Relaxed structures: Al0.125Ga0.875As0.625Sb0.375/In0.5625Ga0.4375As on InP(001)

Each layer is strained to the substrate's lattice, and an alloy is one quasirandom cell.

A superlattice of the two layers (Al2As41Ga33In13Sb7), relaxed in r2SCAN:
96
Lattice="8.3226 0 0 0 8.3226 0 0 0 35.031" pbc="T T T"
Ga 8.318 0.013 0.728
Ga 4.165 4.177 0.807
Ga 8.317 4.154 0.758
Ga 4.163 8.307 0.805
As 6.261 4.166 2.145
As 6.267 8.316 2.129
As 2.053 0.011 2.153
As 2.059 4.151 2.166
Ga 6.254 2.074 3.508
Ga 1.988 6.246 3.525
Ga 6.317 6.248 3.482
Ga 2.07 2.078 3.574
As 4.202 2.078 4.928
As 8.286 2.078 4.934
As 8.284 6.242 4.949
Sb 4.183 6.245 4.994
Ga 8.242 0.006 6.323
Al 8.225 4.151 6.316
Ga 4.263 0.122 6.429
Al 4.275 4.025 6.439
As 6.286 0.036 7.844
Sb 2.056 0.042 7.863
Sb 2.049 4.116 7.862
As 6.291 4.122 7.854
Ga 6.253 6.246 9.201
Ga 6.348 2.075 9.31
Ga 2.083 6.241 9.366
Ga 1.956 2.08 9.485
Sb 4.191 2.08 10.857
As 8.274 2.074 10.882
Sb 4.206 6.243 10.862
Sb 8.287 6.251 10.869
Ga 8.296 4.058 12.344
Ga 4.184 0.01 12.438
Ga 8.297 0.106 12.373
Ga 4.184 4.153 12.438
As 2.049 4.13 13.745
As 2.069 0.036 13.767
As 6.253 0.044 13.807
As 6.272 4.123 13.786
Ga 1.989 6.237 15.09
Ga 6.334 6.237 15.09
Ga 2.094 2.093 15.203
Ga 6.224 2.094 15.237
As 0.006 2.062 16.549
As 8.315 6.256 16.513
As 4.152 2.161 16.645
Sb 4.172 6.177 16.57
In 8.307 4.168 18.091
In 4.173 0.068 18.232
Ga 4.175 4.106 18.168
In 8.303 8.31 18.154
As 6.168 4.14 19.641
As 2.155 4.221 19.575
As 6.258 0.019 19.817
As 2.056 8.241 19.752
Ga 6.241 2.139 21.132
Ga 2.095 6.173 21.081
Ga 6.225 6.184 21.079
In 2.072 2.131 21.163
As 4.163 6.147 22.47
As 8.317 6.133 22.45
As 4.273 2.176 22.599
As 8.202 2.184 22.61
Ga 4.198 4.204 23.991
Ga 8.282 4.208 23.998
In 4.198 8.283 24.009
In 8.278 8.273 24.02
As 2.083 4.173 25.314
As 6.237 4.272 25.434
As 2.09 0.007 25.529
As 6.223 8.217 25.647
In 6.223 2.145 27.016
In 2.106 2.157 27.011
In 2.104 6.183 27.008
Ga 6.226 6.18 27.007
As 8.216 6.209 28.434
As 4.276 6.124 28.519
As 0.003 2.098 28.557
As 4.166 2.205 28.648
In 4.204 8.284 30.037
In 8.273 8.275 30.048
Ga 4.211 4.21 30.084
In 8.284 4.197 30.094
As 2.184 4.285 31.497
As 6.146 4.169 31.64
As 2.083 8.196 31.556
As 6.231 8.32 31.7
In 2.114 2.094 32.949
Ga 6.204 2.096 33.037
Ga 2.101 6.224 33.013
Ga 6.223 6.231 33.05
As 8.252 2.099 34.413
As 0.012 6.224 34.394
As 4.15 6.242 34.441
As 4.227 2.08 34.506
